Relaxed structures: Pt3Al on amorphous ZrO2

The learned potential PET-MAD made the oxide and the electrode by melting and quenching. DFT then relaxed the atoms toward forces of 0.1 eV/Å.

A periodic stack of oxide and electrode (Al20O84Pt59Zr42), relaxed in r2SCAN:
205
Lattice="10.5 0 0 0 10.5 0 0 0 26.1331" pbc="T T T"
O 8.733 0.992 0
O 6.754 5.374 0.001
Zr 1.189 6.118 0.349
Zr 9.434 9.466 0.773
Zr 10.123 2.483 0.915
O 8.037 7.818 0.935
Zr 6.875 1.276 1.018
O 3.605 0.535 1.062
O 0.591 4.363 1.139
O 5.312 2.853 1.231
O 0.345 7.872 1.178
O 0.337 0.497 1.352
O 8.077 3.016 1.5
O 5.198 8.452 1.516
O 4.956 5.748 1.846
Zr 6.864 4.667 1.912
O 7.771 10.091 1.884
O 2.659 2.671 2.041
O 2.192 6.171 2.211
O 2.638 8.882 2.261
Zr 2.066 0.321 2.441
Zr 7.11 8.27 2.67
Zr 3.956 7.339 2.791
O 5.991 1.089 3.004
O 10.47 2.696 2.975
O 7.676 6.176 2.987
Zr 1.44 4.247 3.082
Zr 4.453 2.56 3.22
Zr 0.872 7.762 3.154
O 9.252 8.188 3.45
O 6.085 3.908 3.677
O 0.158 5.848 3.703
O 0.754 9.788 3.824
O 3.349 4.214 4.005
O 5.514 7.717 4.006
O 8.702 0.884 4.137
O 3.105 1.014 4.068
O 2.525 7.465 4.466
Zr 8.975 6.374 4.7
Zr 6.693 0.783 4.855
Zr 9.715 2.56 4.926
O 8.651 4.357 4.897
O 7.522 9.244 4.897
O 1.053 3.602 5.048
Zr 9.657 9.8 5.062
O 5.043 2.211 5.294
Zr 6.641 4.12 5.596
O 5.216 10.045 5.626
O 7.135 6.306 5.745
O 10.393 7.787 5.732
O 7.612 2.317 5.94
Zr 3.534 0.594 6.047
Zr 2.906 3.976 5.955
Zr 6.032 8.098 6.038
O 10.342 0.994 6.073
O 4.831 4.786 6.401
Zr 2.098 7.674 6.407
O 4.149 7.576 6.54
O 2.191 9.699 6.634
O 2.658 2.226 6.841
O 2.034 5.568 6.814
Pt 9.591 4.564 7.904
Pt 10.085 1.964 8.028
Pt 9.95 7.208 8.049
Pt 7.317 1.709 8.097
Al 5.162 5.277 8.052
Pt 7.292 9.56 8.15
Pt 9.93 9.861 8.357
Al 1.381 5.213 8.459
Pt 7.25 6.913 8.535
Pt 4.522 7.61 8.635
Pt 4.694 10.326 8.689
Pt 7.142 4.206 8.847
Pt 4.871 2.598 8.902
Pt 2.075 2.655 8.857
Pt 2.028 10.04 8.901
Pt 2.009 7.341 9.509
Pt 3.554 4.936 9.884
Al 8.871 0.864 9.985
Al 10.393 8.436 10.236
Al 6.271 8.758 10.226
Pt 10.077 5.83 10.278
Pt 6.466 0.85 10.438
Al 3.353 1.153 10.418
Pt 10.127 3.013 10.361
Al 5.863 5.53 10.759
Pt 4.235 7.596 11.166
Pt 7.754 7.076 11.344
Pt 7.887 4.246 11.47
Pt 2.221 3.099 11.605
Pt 5.032 3.085 11.606
Pt 1.81 9.942 11.566
Al 1.807 5.756 11.665
Pt 4.493 10.115 11.97
Pt 9.617 9.83 12.077
Al 0.371 1.478 12.189
Pt 8.227 1.726 12.336
Pt 10.353 7.257 12.538
Pt 10.399 4.431 12.648
Pt 7.05 9.539 12.574
Pt 4.105 5.389 12.688
Al 5.937 7.372 13.129
Pt 2.448 7.752 13.14
Al 6.569 3.598 13.454
Pt 8.219 5.889 13.703
Al 3.141 0.747 13.819
Pt 5.9 1.146 13.825
Pt 1.221 2.463 14.249
Pt 3.906 3.129 14.209
Pt 0.891 10.154 14.24
Al 9.165 8.358 14.349
Pt 1.927 5.03 14.459
Pt 4.547 9.089 14.488
Pt 8.518 0.406 14.73
Pt 8.766 3.126 14.686
Pt 5.837 5.59 14.809
Al 3.678 6.824 15.048
Al 10.093 5.24 15.179
Pt 0.873 7.49 15.289
Pt 7.067 8.681 15.472
Pt 6.06 2.98 15.895
Al 10.399 1.363 16.07
Pt 4.195 1.124 16.21
Pt 2.433 9.616 16.405
Al 6.728 0.557 16.535
Pt 7.844 5.213 16.48
Pt 3.987 4.802 16.575
Pt 9.69 9.232 16.703
Pt 2.106 2.716 16.834
Pt 10.032 3.647 17.221
Al 1.597 5.203 17.158
Pt 4.949 9.269 17.238
Pt 9.971 6.526 17.428
Pt 5.876 6.769 17.361
Pt 3.121 7.222 17.498
Al 7.535 3.146 17.738
Pt 8.723 0.989 18.026
Pt 1.021 0.442 18.13
Pt 7.422 8.924 18.095
Al 1.033 8.356 18.27
Zr 3.871 0.48 19.093
O 6.794 3.601 19.263
O 3.36 2.414 19.677
O 4.69 5.259 19.779
O 5.597 1.031 19.929
Zr 6.562 6.411 19.942
O 0.836 1.382 19.958
O 1.105 7.874 20.024
O 8.485 5.723 20.062
O 7.183 8.554 20.144
O 8.323 1.622 20.179
O 1.893 5.171 20.188
Zr 3.304 6.606 20.33
O 3.053 9.737 20.343
Zr 10.489 6.056 20.395
Zr 5.074 3.26 20.467
O 10.306 3.916 20.551
Zr 8.334 3.59 20.732
Zr 7.221 0.021 20.815
Zr 1.102 10.11 20.899
Zr 1.696 3.025 20.983
O 9.527 9.765 21.131
O 5.147 7.313 21.175
O 6.569 4.766 21.504
O 3.568 3.78 21.813
O 1.888 1.185 22.193
O 6.009 2.434 22.173
O 10.205 6.388 22.295
O 5.678 10.043 22.346
O 2.873 6.613 22.384
O 8.691 3.374 22.732
O 1.002 9.133 22.829
O 7.88 0.42 22.906
O 1.22 3.841 22.931
Zr 5.614 8.101 22.974
Zr 9.284 9.358 23.057
O 7.653 8.078 23.195
Zr 6.403 4.194 23.472
Zr 3.027 4.673 23.543
Zr 5.534 1.128 23.745
Zr 10.02 4.957 23.781
O 4.975 5.665 23.812
O 7.942 5.467 23.852
Zr 2.181 7.882 23.882
O 3.948 8.813 23.861
O 10.203 0.53 23.976
Zr 1.704 0.653 24.161
Zr 8.754 1.892 24.157
O 4.478 3.12 24.255
O 1.477 5.979 24.422
O 3.736 0.823 24.661
O 6.873 2.446 24.719
O 9.781 3.321 25.147
O 5.873 7.713 25.109
O 9.314 8.74 25.066
Zr 7.939 7.071 25.17
O 1.977 9.497 25.293
O 9.79 6.085 25.497
O 1.607 2.099 25.601
O 5.922 0.163 25.675
O 3.213 4.651 25.797
O 3.155 7.356 25.928
Zr 4.809 6.096 25.953
Zr 4.093 9.42 26.021
Zr 3.52 2.515 26.129

A periodic stack of oxide and electrode (Al20O84Pt59Zr42), relaxed in r2SCAN:
205
Lattice="10.5 0 0 0 10.5 0 0 0 26.4579" pbc="T T T"
Zr 2.039 3.448 0.161
Zr 6.671 5.564 0.374
O 5.783 9.567 0.403
Zr 7.023 0.881 0.481
O 2.944 1.489 0.464
Zr 9.224 3.201 0.816
O 0.418 4.61 1.069
O 2.72 6.322 1.178
Zr 1.608 8.427 1.298
O 10.306 7.151 1.422
Zr 8.777 8.69 1.441
O 8.366 4.994 1.646
O 0.066 2.134 1.799
O 7.587 2.563 1.852
O 0.089 9.665 1.867
O 3.327 9.768 1.858
O 5.467 1.104 2.056
O 2.989 3.469 2.127
O 5.616 4.978 2.106
O 8.153 0.028 2.28
Zr 3.485 1.494 2.452
O 7.629 7.535 2.595
Zr 3.601 5.325 2.772
Zr 10.27 5.649 2.849
Zr 10.286 0.802 3.245
O 2.001 7.846 3.192
Zr 7.154 4.179 3.281
O 1.846 0.671 3.362
Zr 3.787 8.924 3.684
Zr 6.879 0.705 3.776
O 1.587 5.314 3.788
O 5.723 9.438 3.812
O 4.483 6.937 3.861
O 6.124 2.72 4.147
O 9.089 4.547 4.071
Zr 6.871 7.85 4.418
O 8.706 1.578 4.48
O 10.029 7.037 4.473
O 3.969 0.993 4.554
O 3.909 4.222 4.663
O 8.053 9.472 4.732
O 6.817 5.648 4.777
O 0.256 10.078 4.949
O 0.925 2.367 4.965
Zr 1.517 7.245 5.176
O 2.723 9.043 5.332
Zr 2.023 0.625 5.543
Zr 1.858 4.005 5.546
Zr 4.954 2.332 5.834
O 6.544 1.05 5.94
Zr 8.875 5.552 5.941
Zr 4.822 5.781 5.958
O 2.85 6.07 6.127
O 5.612 7.632 6.141
Zr 9.484 9.057 6.131
O 0.353 5.27 6.219
O 8.092 7.444 6.322
Zr 8.338 1.772 6.58
O 3.013 2.585 6.606
O 8.126 3.829 6.63
O 5.541 4.038 6.793
O 0.687 8.053 6.861
O 9.168 0.108 7.248
Al 6.643 7.704 7.64
Pt 3.334 0.045 8.051
Pt 0.679 0.622 8.076
Al 6.892 4.101 8.057
Pt 0.841 4.441 8.148
Al 2.383 2.381 8.336
Al 1.597 8.722 8.311
Pt 3.996 8.028 8.6
Pt 5.865 10.004 8.605
Pt 7.103 1.89 9.109
Pt 9.752 2.62 9.119
Pt 8.165 5.972 9.132
Pt 5.527 5.95 9.213
Pt 0.158 6.84 9.385
Pt 8.085 8.666 9.409
Pt 2.749 5.846 9.474
Pt 4.53 1.661 9.886
Al 4.338 4.021 10.097
Pt 10.424 9.499 10.224
Pt 1.81 3.438 10.483
Pt 2.043 0.554 10.557
Al 4.576 9.248 10.618
Pt 8.008 3.792 10.755
Al 9.214 1.086 10.907
Pt 2.29 8.151 10.889
Al 10.302 5.16 11.085
Pt 6.933 10.473 11.156
Pt 6.495 7.641 11.32
Pt 9.252 7.432 11.646
Al 3.479 6.055 11.817
Pt 5.833 5.008 11.915
Al 6.177 2.414 11.96
Pt 10.123 3.046 12.397
Pt 4.556 0.453 12.466
Pt 3.824 3.192 12.486
Al 1.781 1.908 12.689
Pt 9.744 9.905 12.838
Pt 1.56 4.916 12.921
Pt 4.267 8.165 12.879
Pt 8.435 5.243 12.987
Pt 2.035 9.975 13.01
Al 7.349 9.055 13.181
Pt 8.099 1.52 13.267
Pt 0.89 7.547 13.291
Pt 6.341 6.793 13.947
Pt 6.597 3.7 14.297
Pt 3.807 5.573 14.329
Pt 8.94 7.444 14.362
Al 3.513 0.47 14.742
Pt 0.359 1.312 14.663
Al 9.177 3.524 14.698
Pt 5.594 9.454 14.92
Pt 4.129 2.802 15.093
Al 6.348 1.42 15.246
Pt 2.884 8.377 15.172
Al 0.347 9.231 15.18
Pt 8.324 10.149 15.254
Pt 1.591 3.715 15.416
Al 1.537 6.216 15.393
Al 5.057 7.148 16.098
Pt 9.937 5.404 16.381
Pt 7.376 6.241 16.445
Pt 5.26 4.683 16.598
Pt 2.102 0.087 16.67
Pt 10.039 2.705 16.899
Pt 7.608 3.61 16.926
Pt 4.689 0.77 17.036
Pt 9.268 8.017 16.981
Pt 6.712 8.826 17.266
Pt 10.06 0.02 17.42
Pt 1.308 7.958 17.384
Pt 7.38 0.972 17.463
Pt 3.116 5.926 17.572
Pt 3.929 8.653 17.635
Pt 3.353 3.177 17.744
Al 1.116 4.335 17.965
Al 5.717 2.705 18.321
Pt 1.396 1.683 18.578
Pt 9.319 1.763 19.217
O 7.583 8.867 19.348
O 0.647 5.076 19.519
O 4.121 9.802 19.485
Zr 9.568 8.703 19.718
Zr 2.116 6.593 20.009
O 5.643 2.881 20.093
O 1.169 8.496 20.152
Zr 5.945 9.44 20.286
O 8.624 3.445 20.361
O 9.463 0.06 20.591
O 9.051 6.808 20.594
Zr 2.654 9.773 20.878
Zr 9.819 4.931 21.032
O 2.84 4.89 21.15
O 3.441 7.613 21.126
Zr 3.876 3.176 21.184
O 6.75 0.38 21.474
O 2.761 1.377 21.456
O 6.261 7.788 21.459
Zr 6.997 3.331 21.62
O 0.861 6.437 21.94
O 4.47 9.662 22.045
O 5.392 4.492 22.171
O 8.08 5.021 22.293
Zr 8.664 0.204 22.406
O 9.349 8.732 22.396
Zr 8.023 7.042 22.48
O 0.238 3.954 22.721
O 1.593 9.793 22.705
O 5.298 2.249 22.777
Zr 4.676 7.598 22.822
O 8.035 2.214 22.995
Zr 1.992 5.188 23.1
O 2.964 3.3 23.223
Zr 5.496 0.338 23.39
O 10.288 1.052 23.371
Zr 1.875 1.357 23.366
Zr 0.623 8.126 23.485
O 2.503 7.333 23.741
O 6.535 7.058 23.843
O 7.258 9.845 23.804
O 4.109 5.709 23.88
O 9.566 6.719 23.955
Zr 9.581 2.874 24.149
Zr 4.91 3.823 24.202
O 3.388 0.622 24.34
O 4.864 8.956 24.45
O 1.002 2.533 25.101
O 1.49 5.386 25.184
O 5.651 1.164 25.408
O 6.439 4.247 25.417
Zr 6.717 8.479 25.37
O 9.262 4.389 25.481
O 0.508 8.077 25.576
Zr 3.32 6.588 25.66
O 8.574 1.904 25.872
O 3.703 4.216 25.897
Zr 10.109 6.215 25.886
O 2.915 8.569 26.174
Zr 4.005 10.304 26.193
O 5.296 6.871 26.271
O 8.059 7.08 26.346
O 8.181 9.701 26.283

A periodic stack of oxide and electrode (Al20O84Pt59Zr42), relaxed in r2SCAN:
205
Lattice="10.5 0 0 0 10.5 0 0 0 26.3324" pbc="T T T"
O 2.434 1.814 0.042
Zr 3.654 3.589 0.143
Zr 7.15 2.037 0.197
O 5.242 4.92 0.211
O 8.991 3.08 0.332
O 5.045 1.895 0.53
O 1.062 7.847 0.516
O 0.27 0.412 0.888
O 2.473 5.019 1.042
O 2.679 9.88 0.999
O 8.052 0.446 1.22
O 7.422 5.782 1.239
O 5.586 9.848 1.223
O 8.404 8.504 1.587
O 0.749 2.872 1.799
O 4.032 7.666 1.823
O 10.277 5.375 1.869
Zr 5.334 6.149 1.86
Zr 2.063 1.181 2.124
O 7.031 2.768 2.187
Zr 2.019 8.249 2.301
O 3.433 3.003 2.357
Zr 9.14 3.443 2.446
Zr 9.411 10.148 2.452
Zr 8.757 6.758 2.579
Zr 5.304 1.97 3.018
Zr 1.798 4.357 3.006
O 6.463 7.469 2.989
O 3.8 0.464 3.147
Zr 5.104 9.195 3.119
O 1.223 10.067 3.13
O 10.388 8.043 3.226
O 2.013 6.402 3.331
O 9.473 1.608 3.363
O 8.222 4.865 3.553
O 5.045 5.428 3.646
O 6.262 0.301 3.848
O 3.284 8.59 4.095
O 0.013 3.942 4.157
O 1.816 1.882 4.29
O 8.694 9.73 4.352
O 8.458 6.981 4.718
O 5.19 2.775 4.79
Zr 6.141 6.526 4.918
O 2.607 4.543 4.956
Zr 2.308 10.268 5.026
O 5.809 8.578 5.148
Zr 10.407 1.99 5.216
Zr 2.479 6.632 5.293
Zr 10.055 8.409 5.33
Zr 9.16 5.051 5.42
Zr 7.137 9.939 5.617
O 0.307 0.057 5.659
O 0.307 6.331 5.716
O 8.698 3.032 5.855
O 1.602 8.447 5.926
O 7.083 5.103 6.001
Zr 3.155 2.872 6.096
O 4.36 6.63 6.141
O 3.415 0.872 6.192
Zr 6.559 3.101 6.306
O 6.722 1.096 6.608
O 1.089 2.915 6.716
O 8.55 8.709 6.744
O 4.741 3.663 7.079
Al 4.306 7.038 7.905
Pt 10.492 6.104 7.95
Al 8.402 7.721 8.24
Al 0.769 3.672 8.305
Pt 2.034 7.919 8.334
Pt 5.889 0.98 8.647
Pt 6.544 6.18 8.748
Pt 5.981 8.844 8.78
Pt 3.387 10.261 8.825
Pt 5.854 3.654 8.92
Pt 8.614 4.349 9.011
Pt 2.661 5.23 8.996
Pt 3.286 2.468 9.066
Pt 8.458 10.334 9.127
Pt 0.763 10.241 9.301
Pt 9.901 1.997 9.579
Al 7.429 2.066 10.162
Pt 9.794 8.184 10.197
Pt 0.071 5.686 10.529
Pt 4.529 6.82 10.585
Al 4.466 9.298 10.752
Al 2.299 0.828 10.906
Pt 1.471 3.262 10.881
Pt 2.046 8.211 10.944
Pt 7.378 7.239 10.979
Pt 4.902 1.37 11.133
Pt 4.16 4.07 11.178
Pt 6.978 4.418 11.213
Pt 6.915 10.049 11.307
Al 9.642 0.045 11.391
Al 9.417 3.616 11.474
Al 2.312 5.751 11.551
Al 9.171 6.387 12.514
Pt 8.07 1.766 12.651
Al 5.409 5.717 12.72
Pt 5.649 8.185 12.849
Pt 8.579 8.754 12.917
Pt 3.352 9.961 12.851
Pt 0.329 1.792 12.952
Pt 3 2.127 13.125
Pt 0.498 4.689 13.128
Pt 0.723 9.477 13.056
Al 5.867 0.443 13.348
Pt 5.579 3.054 13.352
Pt 3.067 7.354 13.387
Pt 8.16 4.322 13.746
Pt 3.244 4.693 13.771
Pt 0.441 7.131 14.386
Pt 9.332 0.032 14.735
Pt 8.114 6.758 14.838
Al 1.636 0.729 14.867
Al 9.361 2.491 15.048
Pt 5.746 5.232 15.09
Pt 6.781 9.322 15.062
Pt 4.204 0.643 15.182
Pt 1.218 3.315 15.245
Al 4.916 7.628 15.159
Pt 6.992 1.714 15.288
Pt 2.439 8.892 15.446
Al 9.877 5.148 15.649
Al 2.216 5.896 15.704
Al 4.896 2.919 15.925
Pt 8.89 8.538 16.726
Pt 0.501 10.175 16.904
Pt 2.479 1.817 17.048
Pt 6.366 7.016 17.141
Pt 4.719 9.444 17.081
Pt 8.629 0.76 17.231
Pt 8.812 3.423 17.34
Pt 3.517 4.333 17.307
Pt 3.688 7.001 17.355
Pt 0.775 7.208 17.371
Pt 6.3 4.24 17.599
Pt 0.899 4.383 17.639
Pt 8.791 6.044 17.642
Pt 6.013 1.472 17.761
Al 2.404 9.166 17.927
Al 0.21 1.861 18.175
Pt 6.996 9.428 18.273
O 4.848 1.221 19.5
O 2.434 9.787 19.575
Zr 2.801 6.03 19.765
O 9.668 8.415 19.835
O 1.145 4.787 19.874
O 0.325 1.545 19.954
Zr 4.524 9.715 19.968
Zr 5.128 3.153 20.078
O 4.443 5.06 20.308
Zr 10.212 6.345 20.268
O 3.966 7.661 20.262
Zr 0.479 9.915 20.384
O 9.096 4.589 20.562
O 1.356 7.38 20.926
O 6.864 6.633 21.006
Zr 7.97 8.611 21.051
Zr 0.008 3.219 21.33
O 5.962 9.019 21.286
O 6.605 3.37 21.361
O 9.217 10.266 21.564
O 4.078 2.68 21.823
Zr 4.975 6.692 21.823
O 4.046 10.494 21.814
Zr 7.674 5.058 21.936
O 9.12 7.066 21.946
O 1.492 9.915 22.108
O 2.995 5.918 22.158
O 0.453 4.921 22.364
O 9.121 2.516 22.549
O 1.539 2.557 22.623
O 6.656 1.143 22.753
Zr 2.682 0.9 22.943
Zr 2.123 7.762 22.886
O 5.726 5.117 22.973
O 4.134 8.093 23.07
O 7.648 9.046 23.168
Zr 5.58 9.925 23.172
Zr 8.606 0.738 23.285
Zr 5.475 2.946 23.254
Zr 2.099 4.53 23.425
O 8.232 5.503 23.776
O 0.399 8.229 23.935
O 4.435 1.095 24.134
Zr 8.947 7.492 24.081
O 3.76 3.654 24.445
O 1.954 6.302 24.501
O 10.401 0.907 24.605
O 2.454 10.017 24.598
O 6.781 3.342 24.948
O 7.442 0.576 25.133
O 5.397 9.358 25.119
O 1.054 3.967 25.256
O 7.121 7.362 25.327
O 9.18 9.091 25.452
Zr 7.27 5.363 25.604
Zr 0.68 9.546 25.58
O 9.463 6.174 25.699
Zr 0.306 2.272 26.049
Zr 4.107 0.084 26.06
Zr 0.805 5.864 26.256
Zr 7.268 9.295 26.289

A periodic stack of oxide and electrode (Al20O84Pt59Zr42), relaxed in r2SCAN:
205
Lattice="10.5 0 0 0 10.5 0 0 0 26.2115" pbc="T T T"
Zr 7.203 9.155 0.026
Zr 3.491 9.717 0.109
O 8.007 0.531 0.2
O 5.971 4.349 0.23
Zr 7.693 5.744 0.289
O 2.359 6.149 0.278
O 8.563 3.637 0.41
Zr 6.92 2.375 0.469
Zr 4.447 6.102 0.637
O 10.416 1.751 1
O 8.469 7.722 1.038
O 0.482 4.263 1.344
O 10.312 9.573 1.307
O 4.012 8.066 1.403
O 2.557 0.094 1.557
O 5.418 1.818 1.832
O 0.455 7.144 1.935
O 3.608 4.625 1.998
O 6.341 9.528 1.963
O 8.308 5.321 2.233
O 5.848 6.387 2.179
Zr 1.702 5.578 2.271
Zr 0.892 0.568 2.447
O 7.817 2.229 2.388
Zr 9.382 3.523 2.531
Zr 4.195 2.917 3.014
Zr 9.483 8.315 2.953
O 2.334 2.069 3.143
Zr 5.205 8.213 3.073
Zr 6.804 0.658 3.242
O 8.697 10.216 3.442
O 10.257 1.968 3.699
O 7.712 7.678 3.725
O 0.518 4.581 3.835
Zr 7.036 5.606 3.814
O 2.738 6.577 3.861
O 0.631 9.52 3.891
O 5.689 4.043 4.025
O 3.602 9.102 4.297
O 8.478 4.197 4.446
O 5.117 1.493 4.466
O 6.112 9.59 4.515
O 5.47 6.866 4.74
O 10.484 7.135 4.732
Zr 1.359 2.869 4.809
O 3.177 3.795 4.858
Zr 1.873 8.149 4.95
O 7.692 1.48 5.093
Zr 9.475 0.472 5.229
Zr 4.024 5.545 5.388
Zr 9.715 5.402 5.524
O 0.943 1.06 5.63
O 7.871 6.226 5.77
Zr 7.175 8.15 5.778
Zr 4.49 10.338 5.778
Zr 6.271 2.782 5.876
O 8.777 9.287 6.074
O 0.118 3.706 6.23
O 5.45 4.601 6.477
O 2.755 6.699 6.458
O 5.501 8.884 6.736
Pt 1.948 10.301 6.922
O 5.014 1.598 7.027
Al 10.197 3.062 7.817
Pt 7.843 2.452 8.277
Al 2.647 6.672 8.263
Pt 8.949 8.478 8.378
Pt 10.24 0.713 8.533
Pt 2.111 2.439 8.522
Pt 5.99 4.614 8.511
Pt 3.617 9.009 8.516
Pt 6.265 8.847 8.631
Al 4.911 2.335 8.68
Pt 8.652 4.962 8.763
Pt 1.035 8.479 8.81
Pt 0.802 4.937 9.016
Al 7.918 0.084 9.29
Pt 3.472 4.607 9.321
Al 2.096 0.189 9.526
Al 7.385 6.895 9.835
Pt 4.78 6.949 9.942
Pt 9.958 6.907 10.361
Pt 6.538 1.656 10.583
Al 1.162 2.955 10.668
Pt 3.82 1.686 10.771
Pt 6.771 4.383 10.929
Pt 9.362 1.681 11.035
Pt 9.514 9.494 11.105
Pt 6.614 9.075 11.183
Pt 3.693 9.377 11.214
Pt 9.485 4.398 11.357
Al 1.358 8.391 11.359
Pt 1.468 5.39 11.553
Pt 1.367 0.624 11.845
Pt 4.168 5.229 11.855
Pt 7.034 6.585 12.411
Al 7.879 0.239 12.575
Al 4.833 7.637 12.627
Pt 5.344 0.657 12.757
Pt 2.513 3.123 12.798
Al 5.238 3.21 12.828
Al 9.359 7.363 12.769
Pt 7.739 2.749 12.968
Al 10.47 2.934 13.173
Pt 2.484 7.19 13.222
Pt 0.375 9.139 13.656
Pt 8.829 5.099 13.916
Pt 3.28 9.707 13.888
Pt 6.78 8.932 14.022
Pt 1.037 5.178 14.208
Pt 9.458 0.841 14.352
Pt 1.568 1.175 14.514
Pt 3.986 4.872 14.513
Pt 4.199 1.892 14.845
Pt 6.477 3.899 15.011
Pt 6.882 1.063 15.084
Al 7.129 6.615 15.055
Pt 4.604 7.557 15.183
Pt 9.729 7.244 15.325
Al 2.152 3.387 15.424
Al 1.913 8.013 15.519
Pt 9.981 3.218 15.617
Al 4.967 10.022 15.668
Al 8.551 9.435 15.861
Pt 0.544 10.011 16.362
Pt 8.491 5.136 16.728
Pt 5.774 5.719 16.93
Pt 1.144 4.867 17.109
Pt 8.86 1.346 17.195
Pt 2.042 1.616 17.179
Pt 3.835 3.848 17.178
Pt 3.245 6.517 17.323
Pt 3.181 9.337 17.303
Pt 4.62 1.234 17.439
Pt 7.745 7.615 17.441
Pt 6.732 3.07 17.457
Pt 0.714 7.436 17.587
Pt 6.764 10.131 17.561
Al 0.076 2.887 18.033
Al 5.25 8.011 18.004
Pt 9.352 9.407 18.403
O 7.118 2.551 19.634
O 0.401 10.27 19.696
O 0.215 3.081 19.77
O 5.209 7.725 19.785
O 7.683 5.981 19.929
O 2.791 1.571 20.097
O 5.525 0.1 20.218
Zr 7.436 0.612 20.166
O 10.497 6.539 20.303
O 4.922 4.675 20.432
Zr 6.926 4.262 20.543
Zr 0.622 8.413 20.483
O 2.439 5.079 20.636
O 2.641 8.482 20.69
Zr 7.076 7.556 20.761
Zr 0.708 1.346 20.892
Zr 3.853 6.589 20.871
O 8.175 9.262 20.945
Zr 3.722 10.414 20.943
Zr 0.422 4.766 21.002
Zr 3.5 3.299 21.079
O 9.198 1.397 21.326
O 8.831 4.313 21.754
O 1.578 2.909 22.05
O 5.637 6.727 22.079
O 1.896 0.231 22.248
O 4.193 1.575 22.28
O 7.011 0.65 22.396
O 6.475 3.469 22.386
O 0.12 8.883 22.405
O 8.239 7.289 22.603
O 3.137 7.03 22.749
O 4.429 9.39 22.717
Zr 8.27 2.36 22.948
O 0.587 5.368 22.912
O 3.697 4.09 22.979
Zr 8.597 9.448 22.989
Zr 9.058 5.625 23.467
Zr 2.127 9.017 23.523
Zr 5.37 0.592 23.83
Zr 2.573 2.177 23.844
O 9.194 0.673 23.89
Zr 5.215 7.648 23.87
O 9.434 3.522 24.12
O 6.722 9.162 24.054
Zr 5.516 4.001 24.152
Zr 2.318 5.77 24.238
O 7.263 5.255 24.379
O 1.061 7.329 24.405
O 3.198 0.234 24.48
O 6.857 2.217 24.587
O 4.426 2.376 24.807
O 4.435 5.732 24.76
O 0.874 1.647 24.878
O 1.89 3.915 24.94
O 3.57 8.166 24.939
O 9.131 8.898 25.088
O 9.559 5.97 25.512
O 1.264 9.478 25.459
Zr 10.065 0.275 25.716
Zr 0.103 3.365 25.753
O 6.175 7.271 25.846
O 5.376 10.314 25.812
Zr 0.081 7.751 26.169
